Relaxed crystal structures

AgAlO2 (Pna21), relaxed in PBE:
{"group": "Pna2_1", "cell": {"a": 5.472, "b": 7.019, "c": 5.486}, "sites": [["Ag", "4a", 0.0545, 0.136, 0], ["Al", "4a", 0.0641, 0.6245, -0.0016], ["O", "4a", 0.0312, 0.5683, 0.3124], ["O", "4a", 0.1229, 0.1736, 0.4344]]}

AlSbO4 (Cmmm), relaxed in PBE:
{"group": "Cmmm", "cell": {"a": 6.354, "b": 6.553, "c": 3.049}, "sites": [["Sb", "2a", 0, 0, 0], ["Al", "2c", 0.5, 0, 0.5], ["O", "4g", 0.3119, 0, 0], ["O", "4j", 0, 0.2016, 0.5]]}

Al2TeO6 (P42/mnm), relaxed in PBE:
{"group": "P4_2/mnm", "cell": {"a": 4.512, "c": 8.82}, "sites": [["Te", "2a", 0, 0, 0], ["Al", "4e", 0, 0, 0.335], ["O", "4f", 0.308, 0.308, 0], ["O", "8j", 0.3042, 0.3042, 0.3313]]}

TeO3 (R-3c), relaxed in PBE:
{"group": "R-3c", "cell": {"a": 5.054, "c": 13.234}, "sites": [["Te", "6b", 0, 0, 0], ["O", "18e", 0.6354, 0, 0.25]]}

AuAlO2 (P63/mmc), relaxed in PBE:
{"group": "P6_3/mmc", "cell": {"a": 2.932, "c": 12.329}, "sites": [["Au", "2c", "1/3", "2/3", 0.25], ["Al", "2a", 0, 0, 0], ["O", "4f", "1/3", "2/3", 0.077]]}

AuScO2 (P63/mmc), relaxed in PBE:
{"group": "P6_3/mmc", "cell": {"a": 3.266, "c": 12.226}, "sites": [["Au", "2c", "1/3", "2/3", 0.25], ["Sc", "2a", 0, 0, 0], ["O", "4f", "1/3", "2/3", 0.0816]]}

Rb3AlO3 (C2/m), relaxed in PBE:
{"group": "C2/m", "cell": {"a": 7.33, "b": 11.648, "c": 6.893, "beta": 104.25}, "sites": [["Rb", "4g", 0, 0.2651, 0], ["Rb", "4h", 0, 0.2003, 0.5], ["Rb", "4i", 0.6294, 0, 0.3459], ["Al", "4i", 0.1554, 0, 0.1467], ["O", "8j", 0.2723, 0.1256, 0.2619], ["O", "4i", 0.1004, 0, 0.8691]]}

AlSbO4 (P2/c), relaxed in PBE:
{"group": "P2/c", "cell": {"a": 4.516, "b": 5.522, "c": 4.985, "beta": 89.89}, "sites": [["Sb", "2e", 0, 0.1731, 0.25], ["Al", "2f", 0.5, 0.6468, 0.25], ["O", "4g", 0.237, 0.8836, 0.4131], ["O", "4g", 0.2775, 0.3941, 0.4274]]}

AlSbO4 (Pnc2), relaxed in PBE:
{"group": "Pnc2", "cell": {"a": 4.937, "b": 4.545, "c": 5.59}, "sites": [["Sb", "2a", 0, 0, 0.165], ["Al", "2b", 0.5, 0, 0.843], ["O", "4c", 0.1817, 0.2747, 0.3907], ["O", "4c", 0.3334, 0.7342, 0.6158]]}

AlSbO4 (P21212), relaxed in PBE:
{"group": "P2_12_12", "cell": {"a": 5.01, "b": 4.515, "c": 5.537}, "sites": [["Sb", "2a", 0, 0, 0.8905], ["Al", "2b", 0, 0.5, 0.4224], ["O", "4c", 0.1603, 0.2682, 0.1419], ["O", "4c", 0.3207, 0.7311, 0.3707]]}
